Relaxed crystal structures

Nb5Ni6Sn6 (Cm), relaxed in r2SCAN:
{"group": "Cm", "cell": {"a": 7.266, "b": 12.592, "c": 7.259, "beta": 109.49}, "sites": [["Nb", "4b", 0, 0.3339, 0], ["Nb", "2a", 0.502, 0, 0.4962], ["Nb", "4b", 0.4966, 0.3317, 0.4962], ["Sn", "2a", 0.2374, 0, 0.7575], ["Sn", "4b", 0.2602, 0.3405, 0.7583], ["Sn", "2a", 0.7707, 0, 0.2278], ["Sn", "4b", 0.7333, 0.3458, 0.2383], ["Ni", "2a", 0.4004, 0, 0.1314], ["Ni", "4b", 0.3653, 0.3204, 0.1302], ["Ni", "2a", 0.866, 0, 0.5969], ["Ni", "4b", 0.8738, 0.3338, 0.623]]}

Nb6Ni8Sn9 (F-43m), relaxed in r2SCAN:
{"group": "F-43m", "cell": {"a": 11.962}, "sites": [["Sn", "4a", 0, 0, 0], ["Nb", "24g", 0.0003, 0.25, 0.25], ["Sn", "24f", 0.2635, 0, 0], ["Sn", "4c", 0.25, 0.25, 0.25], ["Sn", "4d", 0.75, 0.75, 0.75], ["Ni", "16e", 0.1283, 0.1283, 0.1283], ["Ni", "16e", 0.6315, 0.6315, 0.6315]]}

V5Ni6Sn6 (Cm), relaxed in r2SCAN:
{"group": "Cm", "cell": {"a": 7.105, "b": 12.332, "c": 7.076, "beta": 109.35}, "sites": [["V", "4b", 0, 0.3339, 0], ["V", "2a", 0.5044, 0, 0.4937], ["V", "4b", 0.4928, 0.3327, 0.4935], ["Sn", "2a", 0.2397, 0, 0.7526], ["Sn", "4b", 0.2562, 0.3378, 0.7525], ["Sn", "2a", 0.7719, 0, 0.2204], ["Sn", "4b", 0.7332, 0.3471, 0.2414], ["Ni", "2a", 0.4038, 0, 0.1279], ["Ni", "4b", 0.3624, 0.3176, 0.1273], ["Ni", "2a", 0.8648, 0, 0.5912], ["Ni", "4b", 0.8757, 0.3341, 0.6249]]}

Nb9Ni11Sn11 (C2), relaxed in r2SCAN:
{"group": "C2", "cell": {"a": 13.238, "b": 5.954, "c": 15.113, "beta": 105.31}, "sites": [["Nb", "2a", 0, 0, 0], ["Nb", "4c", 0.7303, -0.0098, 0.0912], ["Nb", "4c", 0.4552, -0.0161, 0.1833], ["Nb", "4c", 0.9087, -0.0158, 0.3648], ["Nb", "4c", 0.6351, -0.0077, 0.454], ["Sn", "2a", 0, 0.5065, 0], ["Sn", "4c", 0.7264, 0.4896, 0.1003], ["Sn", "4c", 0.4716, 0.4813, 0.187], ["Sn", "4c", 0.1824, 0.4882, 0.273], ["Sn", "4c", 0.8924, 0.4808, 0.3598], ["Sn", "4c", 0.6369, 0.4951, 0.4413], ["Ni", "4c", 0.3617, 0.246, 0.0456], ["Ni", "4c", 0.0881, 0.2565, 0.129], ["Ni", "4c", 0.8273, 0.2154, 0.2238], ["Ni", "4c", 0.5359, 0.2146, 0.3212], ["Ni", "4c", 0.2785, 0.2611, 0.4184], ["Ni", "2b", 0, 0.2379, 0.5]]}
